Relaxed surfaces of CoGa5O9 (P-3)

Miller indices refer to the conventional cell with roughly a = 4.9 Å, c = 13.4 Å. A slab's termination, or an adsorbate's site, needn't be the most stable one. Unless it was free, the lattice is the bulk crystal's, which may come from another functional.

A (0001) slab with H2O added as an adsorbate (6 Co, 30 Ga, 2 H and 55 O atoms), relaxed in r2SCAN with the first 30 atoms held:
93
Lattice="0 8.5746 0 -7.4258 4.2873 0 0 0 26.6888" pbc="T T F"
Ga -4.954 2.862 6.412
Ga -0.005 2.86 6.411
Ga -2.48 7.147 6.41
O -0.889 1.312 6.513
O -3.171 2.869 6.515
O -5.856 4.402 6.511
O -0.905 4.402 6.512
O -3.365 5.599 6.513
O -5.647 7.156 6.515
O -0.697 7.156 6.516
O -3.38 8.688 6.51
O -5.839 9.888 6.515
Co -2.48 4.289 7.519
Co -4.955 8.576 7.519
Co -0.005 8.577 7.519
Ga -4.956 5.717 7.642
Ga -0.004 5.719 7.64
Ga -2.482 10.005 7.64
O -1.731 2.968 8.709
O -4.002 4.3 8.707
O -6.661 5.602 8.707
O -1.71 5.602 8.707
O -4.206 7.254 8.709
O -6.475 8.587 8.708
O -1.525 8.587 8.708
O -4.184 9.89 8.705
O -6.681 11.542 8.71
Ga -0.007 2.859 9.575
Ga -2.48 7.147 9.574
Ga -4.955 11.433 9.575
Ga -0.002 0.001 10.132
Ga -2.482 4.29 10.133
Ga -4.956 8.573 10.133
O -0.754 1.551 10.971
O -3.457 2.866 10.977
O -5.707 4.158 10.974
O -0.758 4.157 10.969
O -3.232 5.839 10.973
O -5.932 7.154 10.979
O -0.982 7.155 10.973
O -3.233 8.446 10.971
O -5.704 10.126 10.97
Ga -2.479 1.432 11.78
Ga -4.957 5.719 11.798
Ga -0.005 5.721 11.778
Ga -4.954 2.862 12.407
Ga -0.002 2.863 12.406
Ga -2.48 7.148 12.404
O -1.729 2.743 13.218
O -4.207 4.421 13.225
O -6.451 5.72 13.22
O -1.499 5.715 13.209
O -4.199 7.028 13.225
O -6.677 8.715 13.218
O -1.726 8.708 13.221
O -3.981 9.999 13.221
O -6.682 11.315 13.218
Ga -2.48 4.299 14.049
Ga -0.001 0.007 14.053
Ga -4.958 8.573 14.057
Ga -2.479 1.434 14.606
Ga -4.951 5.724 14.648
Ga -0.003 5.724 14.607
O -0.755 1.32 15.478
O -3.244 2.974 15.484
O -5.922 4.275 15.471
O -0.951 4.283 15.482
O -3.212 5.612 15.466
O -5.724 7.284 15.474
O -0.774 7.253 15.504
O -3.434 8.58 15.496
O -5.713 9.914 15.5
Ga -4.954 2.884 16.539
Ga -7.421 7.153 16.544
Ga -2.493 7.144 16.556
Co -0.003 0.009 16.671
Co -2.476 4.293 16.662
Co -4.959 8.585 16.678
O -6.739 5.727 17.65
O -1.598 2.981 17.674
O -4.05 4.187 17.657
O -1.789 5.712 17.678
Ga -0.002 5.727 17.728
O -4.076 7.27 17.681
O -6.531 8.469 17.691
O -1.576 8.467 17.69
O -4.272 10.015 17.683
Ga -2.485 10.006 17.728
O -6.543 11.573 17.714
Ga -4.958 5.735 17.977
H -4.767 4.242 19.775
H -6.185 4.82 19.854
O -5.25 5.076 19.908

A (0001) slab with H2O added as an adsorbate (6 Co, 30 Ga, 2 H and 55 O atoms), relaxed in r2SCAN with the first 30 atoms held:
93
Lattice="0 8.5746 0 -7.4258 4.2873 0 0 0 26.6888" pbc="T T F"
Ga -4.954 2.862 6.412
Ga -0.005 2.86 6.411
Ga -2.48 7.147 6.41
O -0.889 1.312 6.513
O -3.171 2.869 6.515
O -5.856 4.402 6.511
O -0.905 4.402 6.512
O -3.365 5.599 6.513
O -5.647 7.156 6.515
O -0.697 7.156 6.516
O -3.38 8.688 6.51
O -5.839 9.888 6.515
Co -2.48 4.289 7.519
Co -4.955 8.576 7.519
Co -0.005 8.577 7.519
Ga -4.956 5.717 7.642
Ga -0.004 5.719 7.64
Ga -2.482 10.005 7.64
O -1.731 2.968 8.709
O -4.002 4.3 8.707
O -6.661 5.602 8.707
O -1.71 5.602 8.707
O -4.206 7.254 8.709
O -6.475 8.587 8.708
O -1.525 8.587 8.708
O -4.184 9.89 8.705
O -6.681 11.542 8.71
Ga -0.007 2.859 9.575
Ga -2.48 7.147 9.574
Ga -4.955 11.433 9.575
Ga -0.002 0.002 10.134
Ga -2.483 4.292 10.133
Ga -4.957 8.571 10.132
O -0.752 1.556 10.974
O -3.453 2.865 10.972
O -5.709 4.16 10.974
O -0.761 4.156 10.97
O -3.229 5.844 10.974
O -5.928 7.149 10.978
O -0.978 7.152 10.97
O -3.235 8.446 10.971
O -5.701 10.13 10.969
Ga -4.954 5.717 11.807
Ga -0.004 5.716 11.777
Ga -2.481 10.005 11.78
Ga -4.956 2.862 12.404
Ga -0.003 2.856 12.408
Ga -2.478 7.15 12.404
O -1.735 2.735 13.222
O -4.206 4.418 13.222
O -6.454 5.719 13.233
O -1.503 5.713 13.212
O -4.198 7.018 13.225
O -6.681 8.71 13.212
O -1.72 8.708 13.216
O -3.981 10.002 13.219
O -6.684 11.309 13.213
Ga -2.487 4.297 14.039
Ga -4.957 8.572 14.045
Ga -7.424 4.287 14.057
Ga -2.471 1.428 14.608
Ga -0.015 5.716 14.607
Ga -4.946 5.732 14.675
O -0.752 1.319 15.488
O -3.251 2.984 15.489
O -5.889 4.269 15.477
O -0.958 4.263 15.49
O -3.198 5.6 15.466
O -5.719 7.3 15.457
O -0.761 7.257 15.488
O -3.419 8.572 15.486
O -5.713 9.898 15.467
Ga -4.967 11.417 16.468
Ga -7.397 7.138 16.557
Ga -2.49 7.125 16.563
Co -7.399 4.289 16.672
Co -2.453 4.29 16.662
Co -4.941 8.581 16.664
O -6.716 5.727 17.642
O -4.071 7.267 17.642
O -1.602 2.977 17.682
O -4.057 4.264 17.705
O -1.757 5.695 17.676
O -1.544 8.434 17.681
O -6.51 8.468 17.687
O -4.233 10.037 17.657
Ga -2.443 9.965 17.732
O -6.497 11.559 17.675
Ga -7.4 10.017 17.782
Ga -5.044 5.901 18.357
H -3.886 3.85 18.566
O -4.826 5.533 20.093
H -5.656 5.312 20.521

A (0001) slab with NH3 added as an adsorbate (6 Co, 30 Ga, 3 H, 1 N and 54 O atoms), relaxed in r2SCAN with the first 30 atoms held:
94
Lattice="0 8.5746 0 -7.4258 4.2873 0 0 0 26.6888" pbc="T T F"
Ga -4.954 2.862 6.412
Ga -0.005 2.86 6.411
Ga -2.48 7.147 6.41
O -0.889 1.312 6.513
O -3.171 2.869 6.515
O -5.856 4.402 6.511
O -0.905 4.402 6.512
O -3.365 5.599 6.513
O -5.647 7.156 6.515
O -0.697 7.156 6.516
O -3.38 8.688 6.51
O -5.839 9.888 6.515
Co -2.48 4.289 7.519
Co -4.955 8.576 7.519
Co -0.005 8.577 7.519
Ga -4.956 5.717 7.642
Ga -0.004 5.719 7.64
Ga -2.482 10.005 7.64
O -1.731 2.968 8.709
O -4.002 4.3 8.707
O -6.661 5.602 8.707
O -1.71 5.602 8.707
O -4.206 7.254 8.709
O -6.475 8.587 8.708
O -1.525 8.587 8.708
O -4.184 9.89 8.705
O -6.681 11.542 8.71
Ga -0.007 2.859 9.575
Ga -2.48 7.147 9.574
Ga -4.955 11.433 9.575
Ga -0.003 0.001 10.134
Ga -2.484 4.291 10.133
Ga -4.958 8.57 10.133
O -0.756 1.551 10.974
O -3.458 2.865 10.974
O -5.708 4.158 10.972
O -0.761 4.154 10.968
O -3.233 5.839 10.975
O -5.933 7.149 10.98
O -0.983 7.152 10.972
O -3.235 8.444 10.969
O -5.705 10.124 10.969
Ga -4.956 5.717 11.809
Ga -0.005 5.716 11.777
Ga -2.483 10.004 11.779
Ga -4.958 2.862 12.405
Ga -0.003 2.856 12.409
Ga -2.479 7.149 12.404
O -1.733 2.741 13.223
O -4.21 4.419 13.225
O -6.452 5.719 13.23
O -1.5 5.712 13.208
O -4.197 7.023 13.225
O -6.684 8.712 13.215
O -1.722 8.709 13.219
O -3.979 10.001 13.216
O -6.683 11.314 13.213
Ga -2.489 4.299 14.039
Ga -4.959 8.572 14.047
Ga -7.425 4.289 14.058
Ga -2.473 1.429 14.606
Ga -0.016 5.717 14.606
Ga -4.948 5.732 14.679
O -0.753 1.317 15.486
O -3.253 2.978 15.493
O -5.898 4.268 15.472
O -0.959 4.264 15.493
O -3.197 5.597 15.461
O -0.768 7.249 15.495
O -5.723 7.295 15.461
O -3.425 8.574 15.486
O -5.714 9.899 15.468
Ga -4.971 11.419 16.473
Ga -7.397 7.136 16.558
Ga -2.496 7.124 16.563
Co -7.404 4.286 16.672
Co -2.457 4.288 16.661
Co -4.944 8.58 16.666
O -6.715 5.722 17.634
O -4.077 7.261 17.643
O -1.606 2.975 17.683
O -4.065 4.257 17.689
O -1.764 5.695 17.677
O -1.547 8.433 17.689
O -6.509 8.461 17.697
O -4.238 10.033 17.657
Ga -2.448 9.966 17.723
O -6.506 11.553 17.675
Ga -7.404 10.01 17.766
Ga -5.058 5.904 18.384
H -3.897 3.861 18.561
N -4.835 5.449 20.153
H -5.7 5.31 20.657
H -4.266 6.092 20.686

A (0001) slab with NH3 added as an adsorbate (6 Co, 30 Ga, 3 H, 1 N and 54 O atoms), relaxed in r2SCAN with the first 30 atoms held:
94
Lattice="0 8.5746 0 -7.4258 4.2873 0 0 0 26.6888" pbc="T T F"
Ga -4.954 2.862 6.412
Ga -0.005 2.86 6.411
Ga -2.48 7.147 6.41
O -0.889 1.312 6.513
O -3.171 2.869 6.515
O -5.856 4.402 6.511
O -0.905 4.402 6.512
O -3.365 5.599 6.513
O -5.647 7.156 6.515
O -0.697 7.156 6.516
O -3.38 8.688 6.51
O -5.839 9.888 6.515
Co -2.48 4.289 7.519
Co -4.955 8.576 7.519
Co -0.005 8.577 7.519
Ga -4.956 5.717 7.642
Ga -0.004 5.719 7.64
Ga -2.482 10.005 7.64
O -1.731 2.968 8.709
O -4.002 4.3 8.707
O -6.661 5.602 8.707
O -1.71 5.602 8.707
O -4.206 7.254 8.709
O -6.475 8.587 8.708
O -1.525 8.587 8.708
O -4.184 9.89 8.705
O -6.681 11.542 8.71
Ga -0.007 2.859 9.575
Ga -2.48 7.147 9.574
Ga -4.955 11.433 9.575
Ga -0.003 0.002 10.133
Ga -2.482 4.291 10.133
Ga -4.957 8.573 10.133
O -0.752 1.556 10.972
O -3.453 2.864 10.973
O -5.709 4.158 10.974
O -0.76 4.157 10.97
O -3.229 5.844 10.974
O -5.929 7.149 10.975
O -0.979 7.152 10.971
O -3.235 8.445 10.972
O -5.701 10.13 10.97
Ga -4.956 5.717 11.799
Ga -0.005 5.717 11.777
Ga -2.48 10.004 11.779
Ga -0.003 2.859 12.407
Ga -2.48 7.145 12.406
Ga -4.956 11.435 12.407
O -1.732 2.736 13.22
O -4.205 4.416 13.223
O -6.457 5.718 13.223
O -1.504 5.71 13.215
O -4.203 7.017 13.223
O -6.674 8.71 13.215
O -1.722 8.704 13.22
O -3.985 9.998 13.22
O -6.687 11.306 13.215
Ga -7.425 4.289 14.057
Ga -2.483 4.292 14.057
Ga -4.956 8.57 14.057
Ga -0.004 5.716 14.603
Ga -2.479 10.004 14.603
Ga -4.954 5.717 14.651
O -0.762 1.319 15.485
O -3.242 2.971 15.486
O -5.923 4.266 15.467
O -0.942 4.281 15.5
O -3.215 5.602 15.467
O -0.778 7.247 15.5
O -5.726 7.28 15.467
O -3.433 8.572 15.485
O -5.717 9.909 15.5
Ga -4.955 2.876 16.549
Ga -7.413 7.137 16.549
Ga -2.494 7.135 16.549
Co -2.479 4.287 16.671
Co -4.954 8.574 16.671
Co -0.004 8.575 16.671
O -1.592 2.98 17.683
O -4.058 4.178 17.658
O -6.734 5.709 17.658
O -1.794 5.703 17.699
Ga -0.003 5.716 17.693
O -4.07 7.261 17.657
O -6.523 8.459 17.7
O -1.579 8.46 17.683
O -4.266 9.996 17.683
Ga -2.479 10.003 17.708
O -6.545 11.561 17.699
Ga -4.954 5.716 18.006
N -4.955 5.726 20.047
H -5.377 4.872 20.392
H -4.002 5.795 20.384
H -5.488 6.523 20.377

A (0001) slab (6 Co, 30 Ga and 54 O atoms), relaxed in r2SCAN with the first 30 atoms held:
90
Lattice="0 8.5746 0 -7.4258 4.2873 0 0 0 26.6888" pbc="T T F"
Ga -4.954 2.862 6.412
Ga -0.005 2.86 6.411
Ga -2.48 7.147 6.41
O -0.889 1.312 6.513
O -3.171 2.869 6.515
O -5.856 4.402 6.511
O -0.905 4.402 6.512
O -3.365 5.599 6.513
O -5.647 7.156 6.515
O -0.697 7.156 6.516
O -3.38 8.688 6.51
O -5.839 9.888 6.515
Co -2.48 4.289 7.519
Co -4.955 8.576 7.519
Co -0.005 8.577 7.519
Ga -4.956 5.717 7.642
Ga -0.004 5.719 7.64
Ga -2.482 10.005 7.64
O -1.731 2.968 8.709
O -4.002 4.3 8.707
O -6.661 5.602 8.707
O -1.71 5.602 8.707
O -4.206 7.254 8.709
O -6.475 8.587 8.708
O -1.525 8.587 8.708
O -4.184 9.89 8.705
O -6.681 11.542 8.71
Ga -0.007 2.859 9.575
Ga -2.48 7.147 9.574
Ga -4.955 11.433 9.575
Ga -2.48 4.289 10.133
Ga -4.956 8.575 10.133
Ga -0.005 8.576 10.133
O -0.753 1.556 10.972
O -3.454 2.864 10.972
O -5.71 4.158 10.972
O -0.76 4.159 10.972
O -3.228 5.844 10.972
O -5.93 7.151 10.973
O -0.978 7.151 10.973
O -3.235 8.446 10.971
O -5.703 10.131 10.972
Ga -4.956 5.718 11.785
Ga -0.005 5.718 11.786
Ga -2.481 10.005 11.785
Ga -0.005 2.86 12.407
Ga -2.48 7.146 12.407
Ga -4.956 11.435 12.407
O -1.733 2.733 13.219
O -4.201 4.42 13.219
O -6.457 5.713 13.219
O -1.507 5.713 13.22
O -4.209 7.021 13.218
O -6.676 8.707 13.219
O -1.726 8.707 13.219
O -3.982 10.001 13.219
O -6.684 11.308 13.219
Ga -2.481 4.288 14.058
Ga -4.955 8.576 14.058
Ga -0.006 8.576 14.058
Ga -4.956 5.718 14.619
Ga -0.005 5.718 14.618
Ga -2.48 10.005 14.618
O -0.755 1.324 15.483
O -3.251 2.977 15.483
O -5.91 4.277 15.483
O -0.96 4.277 15.484
O -3.23 5.611 15.483
O -5.726 7.265 15.483
O -0.776 7.265 15.484
O -3.435 8.564 15.483
O -5.705 9.899 15.484
Ga -0.005 2.86 16.55
Ga -2.48 7.147 16.55
Ga -4.956 11.434 16.55
Co -2.48 4.288 16.672
Co -4.955 8.576 16.672
Co -0.005 8.576 16.672
O -1.596 2.979 17.678
O -4.056 4.177 17.678
O -6.739 5.709 17.678
O -1.788 5.709 17.678
O -4.071 7.267 17.678
O -6.531 8.465 17.678
O -1.581 8.465 17.678
O -4.264 9.996 17.678
O -6.547 11.554 17.678
Ga -4.955 5.718 17.786
Ga -0.005 5.718 17.785
Ga -2.48 10.005 17.785
